Relaxed crystal structures

GaTeBr (P3m1), relaxed in r2SCAN+rVV10:
{"group": "P3m1", "cell": {"a": 4.088, "c": 6.665}, "sites": [["Ga", "1a", 0, 0, 0.3], ["Te", "1b", "1/3", "2/3", 0.1193], ["Br", "1a", 0, 0, 0.6432]]}

InTeBr (Pnnm), relaxed in r2SCAN+rVV10:
{"group": "Pnnm", "cell": {"a": 6.299, "b": 15.044, "c": 4.339}, "sites": [["In", "4g", 0.5172, 0.3107, 0], ["Te", "4g", 0.2884, 0.1501, 0], ["Br", "4g", 0.237, 0.4315, 0]]}

GePBr (P3m1), relaxed in r2SCAN+rVV10:
{"group": "P3m1", "cell": {"a": 3.675, "c": 6.484}, "sites": [["Ge", "1a", 0, 0, 0.3], ["P", "1b", "1/3", "2/3", 0.1444], ["Br", "1a", 0, 0, 0.6549]]}
